Relaxed crystal structures

NiRh2Sb3 (P-6m2), relaxed in r2SCAN+rVV10:
{"group": "P-6m2", "cell": {"a": 4.113, "c": 8.287}, "sites": [["Ni", "1a", 0, 0, 0], ["Rh", "2h", "1/3", "2/3", 0.1854], ["Sb", "1e", "2/3", "1/3", 0], ["Sb", "2g", 0, 0, 0.3241]]}

NiRh2Sb3 (P63/mcm), relaxed in r2SCAN+rVV10:
{"group": "P6_3/mcm", "cell": {"a": 6.837, "c": 5.456}, "sites": [["Ni", "2b", 0, 0, 0], ["Rh", "4d", "1/3", "2/3", 0], ["Sb", "6g", 0.3269, 0, 0.25]]}

CoRh2Sb3 (Pnma), no spin, relaxed in r2SCAN+rVV10:
{"group": "Pnma", "cell": {"a": 5.862, "b": 11.486, "c": 6.294}, "sites": [["Co", "4c", 0.008, 0.25, 0.199], ["Rh", "8d", 0.0037, 0.5833, 0.1971], ["Sb", "4c", 0.2021, 0.25, 0.5775], ["Sb", "8d", 0.198, 0.5896, 0.598]]}

NiRh2Sb3 (P63/mmc), relaxed in r2SCAN+rVV10:
{"group": "P6_3/mmc", "cell": {"a": 3.958, "c": 16.181}, "sites": [["Ni", "2a", 0, 0, 0], ["Rh", "4e", 0, 0, 0.1635], ["Sb", "2c", "1/3", "2/3", 0.25], ["Sb", "4f", "1/3", "2/3", 0.5783]]}

RhSb (P63/mmc), no spin, relaxed in r2SCAN+rVV10:
{"group": "P6_3/mmc", "cell": {"a": 3.967, "c": 5.565}, "sites": [["Rh", "2a", 0, 0, 0], ["Sb", "2c", "1/3", "2/3", 0.25]]}

NiRh2Sb3 (R-3c), relaxed in r2SCAN+rVV10:
{"group": "R-3c", "cell": {"a": 6.898, "c": 16.075}, "sites": [["Ni", "6b", 0, 0, 0], ["Rh", "12c", 0, 0, 0.1631], ["Sb", "18e", 0.3341, 0, 0.25]]}

NiRh2Sb3 (C2/m), relaxed in r2SCAN+rVV10:
{"group": "C2/m", "cell": {"a": 12.757, "b": 3.973, "c": 8.731, "beta": 95.21}, "sites": [["Ni", "2a", 0, 0, 0], ["Ni", "2d", 0, 0.5, 0.5], ["Rh", "4i", 0.8353, 0, 0.1615], ["Rh", "4i", 0.6608, 0, 0.3347], ["Sb", "4i", 0.0238, 0, 0.3105], ["Sb", "4i", 0.6951, 0, 0.6394], ["Sb", "4i", 0.3658, 0, 0.9695]]}

NiRh2Sb3 (P21/m), relaxed in r2SCAN+rVV10:
{"group": "P2_1/m", "cell": {"a": 8.669, "b": 3.888, "c": 38.336, "beta": 91.55}, "sites": [["Rh", "2e", 0.3455, 0.25, 0.0354], ["Rh", "2e", 0.8389, 0.75, 0.0341], ["Rh", "2e", 0.1376, 0.75, 0.0783], ["Rh", "2e", 0.6443, 0.25, 0.0796], ["Rh", "2e", 0.8289, 0.25, 0.1492], ["Rh", "2e", 0.322, 0.75, 0.1476], ["Rh", "2e", 0.6199, 0.75, 0.1917], ["Rh", "2e", 0.1269, 0.25, 0.1934], ["Rh", "2e", 0.3109, 0.25, 0.2624], ["Rh", "2e", 0.8036, 0.75, 0.2602], ["Rh", "2e", 0.0962, 0.75, 0.3069], ["Rh", "2e", 0.603, 0.25, 0.3067], ["Ni", "2e", 0.7788, 0.25, 0.3695], ["Ni", "2e", 0.2828, 0.75, 0.3682], ["Ni", "2e", 0.4717, 0.75, 0.4205], ["Ni", "2e", 0.9716, 0.25, 0.4199], ["Ni", "2e", 0.1559, 0.25, 0.473], ["Ni", "2e", 0.6554, 0.75, 0.4742], ["Sb", "2e", 0.6423, 0.25, 0.0119], ["Sb", "2e", 0.0472, 0.25, 0.0327], ["Sb", "2e", 0.4359, 0.75, 0.0809], ["Sb", "2e", 0.8408, 0.75, 0.1018], ["Sb", "2e", 0.1252, 0.25, 0.1256], ["Sb", "2e", 0.5304, 0.25, 0.1463], ["Sb", "2e", 0.919, 0.75, 0.1948], ["Sb", "2e", 0.323, 0.75, 0.2153], ["Sb", "2e", 0.6074, 0.25, 0.2391], ["Sb", "2e", 0.0132, 0.25, 0.2612], ["Sb", "2e", 0.3962, 0.75, 0.3079], ["Sb", "2e", 0.8011, 0.75, 0.3276], ["Sb", "2e", 0.0849, 0.25, 0.3571], ["Sb", "2e", 0.4826, 0.25, 0.3754], ["Sb", "2e", 0.7725, 0.75, 0.4135], ["Sb", "2e", 0.1689, 0.75, 0.4289], ["Sb", "2e", 0.4573, 0.25, 0.4646], ["Sb", "2e", 0.8558, 0.25, 0.4826]]}

NiRh2Sb3 (Pnma), relaxed in r2SCAN+rVV10:
{"group": "Pnma", "cell": {"a": 5.414, "b": 3.952, "c": 20.567}, "sites": [["Ni", "4c", 0.001, 0.25, 0.0825], ["Rh", "4c", 0.001, 0.25, 0.4169], ["Rh", "4c", 0.0003, 0.25, 0.7484], ["Sb", "4c", 0.244, 0.25, 0.1929], ["Sb", "4c", 0.261, 0.25, 0.5278], ["Sb", "4c", 0.2391, 0.25, 0.8626]]}

NiRh2Sb3 (P63/mmc), relaxed in r2SCAN+rVV10:
{"group": "P6_3/mmc", "cell": {"a": 4.12, "c": 15.853}, "sites": [["Ni", "2d", "1/3", "2/3", 0.75], ["Rh", "4e", 0, 0, 0.1593], ["Sb", "2c", "1/3", "2/3", 0.25], ["Sb", "4f", "1/3", "2/3", 0.5793]]}

NiRh2Sb3 (P-6m2), relaxed in r2SCAN+rVV10:
{"group": "P-6m2", "cell": {"a": 3.951, "c": 16.234}, "sites": [["Ni", "2g", 0, 0, 0.0779], ["Rh", "2g", 0, 0, 0.2419], ["Rh", "2g", 0, 0, 0.414], ["Sb", "1c", "1/3", "2/3", 0], ["Sb", "2i", "2/3", "1/3", 0.1561], ["Sb", "2h", "1/3", "2/3", 0.3278], ["Sb", "1f", "2/3", "1/3", 0.5]]}

NiRh2Sb3 (P21/m), no spin, relaxed in r2SCAN+rVV10:
{"group": "P2_1/m", "cell": {"a": 8.692, "b": 3.891, "c": 12.99, "beta": 100.52}, "sites": [["Rh", "2e", 0.6879, 0.25, 0.1049], ["Rh", "2e", 0.193, 0.75, 0.0972], ["Rh", "2e", 0.948, 0.75, 0.2399], ["Rh", "2e", 0.4412, 0.25, 0.237], ["Ni", "2e", 0.3249, 0.25, 0.4245], ["Ni", "2e", 0.8215, 0.75, 0.424], ["Sb", "2e", 0.3693, 0.25, 0.0359], ["Sb", "2e", 0.9852, 0.25, 0.1016], ["Sb", "2e", 0.6493, 0.75, 0.2419], ["Sb", "2e", 0.2618, 0.75, 0.3], ["Sb", "2e", 0.008, 0.25, 0.3904], ["Sb", "2e", 0.6255, 0.25, 0.4412]]}

NiRh2Sb3 (P21/m), no spin, relaxed in r2SCAN+rVV10:
{"group": "P2_1/m", "cell": {"a": 8.752, "b": 3.957, "c": 12.77, "beta": 95.75}, "sites": [["Rh", "2e", 0.6609, 0.25, 0.0838], ["Rh", "2e", 0.1611, 0.75, 0.0845], ["Rh", "2e", -0.0097, 0.75, 0.2572], ["Rh", "2e", 0.4883, 0.25, 0.2559], ["Ni", "2e", 0.3289, 0.25, 0.4226], ["Ni", "2e", 0.8254, 0.75, 0.4213], ["Sb", "2e", 0.3565, 0.25, 0.0578], ["Sb", "2e", 0.9659, 0.25, 0.1148], ["Sb", "2e", 0.686, 0.75, 0.2281], ["Sb", "2e", 0.2947, 0.75, 0.2867], ["Sb", "2e", 0.0203, 0.25, 0.3966], ["Sb", "2e", 0.6368, 0.25, 0.4478]]}
